Relaxed structures: I41/amd BaCu2O2(001) on F-43m InP(110)

3 cells of BaCu2O2(001) on 4 of InP(110), with [110] along [1-10]; the film is strained by +3.4% and −2.5% in the plane and −0.2% along its normal. The learned potential PET-MAD placed the film on the substrate, for up to three pairs of terminations. DFT then relaxed up to 6 Å on each side of the interface, with the rest of the substrate held and the rest of the film rigid, and the same atoms of each slab alone.

The interface (24 Ba, 48 Cu, 44 In, 48 O and 44 P atoms), relaxed in r2SCAN+rVV10:
208
Lattice="-8.3241 0 0 -4.162 -11.772 0 0 0 56" pbc="T T F"
P -10.407 -7.537 7.3
P -6.245 -7.537 7.3
P -6.245 -1.651 7.3
P -2.083 -1.651 7.3
In -8.327 -6.304 7.961
In -4.165 -6.304 7.961
In -8.327 -0.418 7.961
In -4.165 -0.418 7.961
In -10.403 -8.842 9.521
In -6.241 -8.842 9.521
In -6.24 -2.956 9.521
In -2.079 -2.956 9.521
P -8.322 -10.306 9.621
P -4.16 -10.306 9.621
P -8.322 -4.42 9.621
P -4.16 -4.42 9.621
P -10.404 -7.389 11.654
P -6.242 -7.389 11.654
In -8.322 -5.907 11.714
In -4.16 -5.907 11.714
P -6.242 -1.503 11.654
P -2.08 -1.503 11.654
In -8.322 -0.021 11.714
In -4.16 -0.021 11.714
P -8.324 -10.3 13.761
P -4.162 -10.3 13.761
In -10.405 -8.829 13.761
In -6.243 -8.829 13.761
P -8.324 -4.415 13.761
P -4.162 -4.415 13.761
In -6.243 -2.943 13.761
In -2.081 -2.943 13.761
P -10.405 -7.358 15.842
P -6.243 -7.358 15.842
In -8.324 -5.886 15.842
In -4.162 -5.886 15.842
P -6.243 -1.472 15.842
P -2.081 -1.472 15.842
In -4.162 0 15.842
In 0 0 15.842
P -8.324 -10.3 17.923
P -4.162 -10.3 17.923
In -10.405 -8.829 17.923
In -6.243 -8.829 17.923
P -8.324 -4.415 17.923
P -4.162 -4.415 17.923
In -6.243 -2.943 17.923
In -2.081 -2.943 17.923
P -10.405 -7.358 20.004
P -6.243 -7.358 20.004
In -8.324 -5.886 20.004
In -4.162 -5.886 20.004
P -6.243 -1.472 20.004
P -2.081 -1.472 20.004
In -4.162 0 20.004
In 0 0 20.004
P -8.324 -10.3 22.085
P -4.162 -10.3 22.085
In -10.405 -8.829 22.085
In -6.243 -8.829 22.085
P -8.324 -4.415 22.085
P -4.162 -4.415 22.085
In -6.243 -2.943 22.085
In -2.081 -2.943 22.085
In -8.352 -5.898 24.136
In -4.154 -5.884 24.146
P -6.251 -1.446 24.127
In -8.321 -11.767 24.17
In -4.177 -11.741 24.234
P -10.42 -7.386 24.178
P -6.245 -7.347 24.174
P -2.088 -1.463 24.174
P -8.393 -4.282 26.136
In -10.393 -8.934 26.217
In -6.198 -8.899 26.198
P -4.15 -4.38 26.223
In -6.246 -2.897 26.212
P -8.283 -10.334 26.275
P -4.159 -10.374 26.436
In -2.131 -2.784 26.366
In -8.47 -6.064 27.838
In -4.218 -6.239 27.905
P -6.457 -7.424 28.338
P -6.24 -1.522 28.269
P -10.407 -7.58 28.393
In -4.27 -0.009 28.409
P -2.192 -1.522 28.562
In -8.345 -0.226 28.569
Cu -9.544 -9.02 29.808
O -8.565 -10.64 30.118
Cu -5.492 -6.747 30.141
Cu -1.309 -2.731 30.127
O -4.331 -11.477 30.702
Ba -6.42 -9.658 30.947
O -8.537 -3.899 30.987
Ba -2.104 -5.819 31.126
Ba -6.271 -2.697 31.076
O -8.479 -7.856 31.353
O -4.32 -7.07 31.421
O -4.062 -3.95 31.437
Cu -11.515 -10.763 31.952
Cu -1.047 -0.803 31.962
Cu -3.025 -2.795 32.346
Cu -7.405 -6.862 32.425
Cu -9.497 -8.853 32.479
Cu -5.077 -4.999 32.583
O -10.579 -10.034 33.35
O -1.979 -1.651 33.309
O -6.408 -5.835 33.528
Ba -4.294 -0.026 33.47
O -6.41 -9.893 33.607
Ba -4.244 -8.026 33.599
Ba -8.43 -3.879 33.565
O -6.302 -1.916 33.626
O -2.135 -5.862 33.689
Cu -7.427 -8.854 34.731
Cu -5.27 -2.949 34.742
Cu -5.351 -10.83 34.788
Cu -9.449 -6.877 34.789
Cu -3.227 -4.907 34.772
Cu -7.346 -0.977 34.796
O -8.414 -7.853 35.912
O -4.252 -3.929 35.912
O -0.09 -0.005 35.912
Ba -10.496 -9.815 36.022
Ba -6.333 -5.891 36.022
Ba -2.171 -1.967 36.022
O -4.254 -7.854 36.131
O -8.416 -3.93 36.131
O -4.254 -0.006 36.131
Cu -7.374 -10.798 37.273
Cu -5.293 -8.836 37.274
Cu -3.212 -6.874 37.273
Cu -9.455 -4.912 37.274
Cu -7.374 -2.95 37.273
Cu -5.293 -0.988 37.274
O -6.334 -9.817 38.416
O -2.172 -5.893 38.416
O -6.334 -1.969 38.416
Ba -8.414 -7.853 38.525
Ba -4.252 -3.929 38.525
Ba -0.09 -0.005 38.525
O -10.494 -9.813 38.634
O -6.332 -5.889 38.634
O -2.17 -1.965 38.634
Cu -9.456 -10.795 39.777
Cu -3.212 -8.832 39.776
Cu -5.294 -6.871 39.777
Cu -7.373 -4.908 39.776
Cu -1.132 -2.947 39.777
Cu -3.212 -0.984 39.776
O -4.252 -7.853 40.918
O -8.414 -3.929 40.918
O -4.252 -0.005 40.918
Ba -6.333 -9.815 41.028
Ba -2.171 -5.891 41.028
Ba -6.333 -1.967 41.028
O -8.416 -7.854 41.136
O -4.254 -3.93 41.136
O -0.092 -0.006 41.136
Cu -11.536 -10.798 42.278
Cu -9.455 -8.836 42.279
Cu -7.374 -6.874 42.278
Cu -5.293 -4.912 42.279
Cu -3.212 -2.95 42.278
Cu -1.131 -0.988 42.279
O -10.496 -9.817 43.421
O -6.334 -5.893 43.421
O -2.172 -1.969 43.421
Ba -4.252 -7.853 43.53
Ba -8.414 -3.929 43.53
Ba -4.252 -0.005 43.53
O -6.332 -9.813 43.639
O -2.17 -5.889 43.639
O -6.332 -1.965 43.639
Cu -5.317 -10.787 44.834
Cu -7.369 -8.85 44.832
Cu -9.479 -6.863 44.834
Cu -3.207 -4.926 44.832
Cu -5.317 -2.939 44.834
Cu -7.369 -1.002 44.832
O -8.482 -11.73 46.031
O -8.428 -7.857 45.976
O -4.32 -7.806 46.031
O -8.482 -3.882 46.031
O -4.266 -3.933 45.976
O -0.104 -0.009 45.976
Ba -10.515 -9.835 46.062
Ba -6.353 -5.911 46.062
Ba -2.191 -1.987 46.062
Cu -7.357 -10.702 47.057
Cu -5.356 -8.851 47.118
Cu -3.195 -6.778 47.057
Cu -9.518 -4.927 47.118
Cu -7.357 -2.854 47.057
Cu -5.356 -1.003 47.118
O -6.393 -9.757 48.273
O -2.231 -5.833 48.273
O -6.393 -1.909 48.273
Cu -3.516 -8.59 48.619
Cu -7.678 -4.666 48.619
Cu -3.516 -0.742 48.619
O -10.341 -9.592 48.655
Ba -8.429 -7.949 48.708
O -6.179 -5.668 48.655
Ba -4.267 -4.025 48.708
O -2.017 -1.744 48.655
Ba -0.105 -0.101 48.708

The strained slab of I41/amd BaCu2O2(001) alone (24 Ba, 48 Cu and 48 O atoms), relaxed in r2SCAN+rVV10:
120
Lattice="-8.3241 0 0 -4.162 -11.772 0 0 0 32" pbc="T T F"
Ba -5.773 -9.925 7.097
Cu -8.823 -9.784 7.145
O -4.328 -7.875 7.118
O -8.821 -11.569 7.186
Cu -5.588 -6.595 7.173
Ba -2.222 -5.957 7.15
O -8.714 -4.168 7.164
Cu -1.36 -2.678 7.207
Ba -6.172 -1.8 7.156
O -8.632 -7.931 7.496
O -4.344 -3.866 7.586
O -8.292 -0.103 7.589
Cu -7.485 -6.993 8.601
Cu -5.36 -4.827 8.725
Cu -3.28 -2.929 8.712
Cu -11.561 -10.882 8.833
Cu -1.076 -0.936 8.754
Cu -9.454 -8.578 9.082
O -6.474 -5.912 9.704
Ba -8.375 -11.678 9.75
O -6.302 -9.768 9.836
Ba -4.274 -7.823 9.822
Ba -8.394 -3.955 9.752
O -2.255 -1.857 9.784
O -10.661 -9.713 9.876
O -2.183 -5.865 9.868
O -6.32 -1.935 9.854
Cu -5.274 -10.781 10.998
Cu -7.402 -8.794 10.97
Cu -9.47 -6.862 11.028
Cu -3.232 -4.882 11.013
Cu -5.283 -2.934 11.004
Cu -7.383 -0.957 11.003
O -4.26 -11.766 12.191
O -8.422 -7.842 12.191
O -4.26 -3.918 12.191
Ba -10.503 -9.805 12.301
Ba -6.341 -5.881 12.301
Ba -2.179 -1.957 12.301
O -8.424 -11.767 12.41
O -4.262 -7.843 12.41
O -8.424 -3.919 12.41
Cu -7.381 -10.787 13.551
Cu -5.3 -8.825 13.553
Cu -3.22 -6.863 13.551
Cu -9.462 -4.901 13.553
Cu -7.381 -2.939 13.551
Cu -5.3 -0.977 13.553
O -6.341 -9.806 14.694
O -2.179 -5.882 14.694
O -6.341 -1.958 14.694
Ba -4.26 -11.767 14.804
Ba -8.422 -7.843 14.804
Ba -4.26 -3.919 14.804
O -10.502 -9.802 14.913
O -6.34 -5.878 14.913
O -2.178 -1.954 14.913
Cu -9.463 -10.784 16.056
Cu -3.219 -8.821 16.054
Cu -5.301 -6.86 16.056
Cu -7.381 -4.897 16.054
Cu -1.139 -2.936 16.056
Cu -3.219 -0.973 16.054
O -8.422 -11.766 17.196
O -4.26 -7.842 17.196
O -8.422 -3.918 17.196
Ba -6.341 -9.805 17.306
Ba -2.179 -5.881 17.306
Ba -6.341 -1.957 17.306
O -4.262 -11.767 17.415
O -8.424 -7.843 17.415
O -4.262 -3.919 17.415
Cu -11.544 -10.787 18.556
Cu -9.462 -8.825 18.558
Cu -7.381 -6.863 18.556
Cu -5.3 -4.901 18.558
Cu -3.22 -2.939 18.556
Cu -1.138 -0.977 18.558
O -10.503 -9.806 19.7
O -6.341 -5.882 19.7
O -2.179 -1.958 19.7
Ba -8.422 -11.767 19.809
Ba -4.26 -7.843 19.809
Ba -8.422 -3.919 19.809
O -6.34 -9.802 19.918
O -2.178 -5.878 19.918
O -6.34 -1.954 19.918
Cu -5.325 -10.776 21.112
Cu -7.376 -8.839 21.11
Cu -9.487 -6.852 21.112
Cu -3.214 -4.915 21.11
Cu -5.325 -2.928 21.112
Cu -7.376 -0.991 21.11
O -4.274 -11.771 22.254
O -8.489 -11.719 22.31
Ba -10.522 -9.825 22.34
O -8.435 -7.847 22.254
O -4.327 -7.795 22.31
Ba -6.36 -5.9 22.34
O -8.489 -3.871 22.31
O -4.273 -3.922 22.254
Ba -2.198 -1.977 22.34
Cu -7.365 -10.691 23.335
Cu -3.203 -6.767 23.335
Cu -7.365 -2.843 23.335
Cu -5.363 -8.84 23.396
Cu -9.525 -4.916 23.396
Cu -5.363 -0.992 23.396
O -6.401 -9.746 24.552
O -2.239 -5.822 24.552
O -6.401 -1.898 24.552
O -10.348 -9.582 24.933
Cu -3.523 -8.579 24.898
O -6.186 -5.657 24.933
Cu -7.685 -4.655 24.898
O -2.024 -1.734 24.933
Cu -3.523 -0.731 24.898
Ba -8.437 -7.938 24.986
Ba -4.275 -4.014 24.986
Ba -0.113 -0.09 24.986
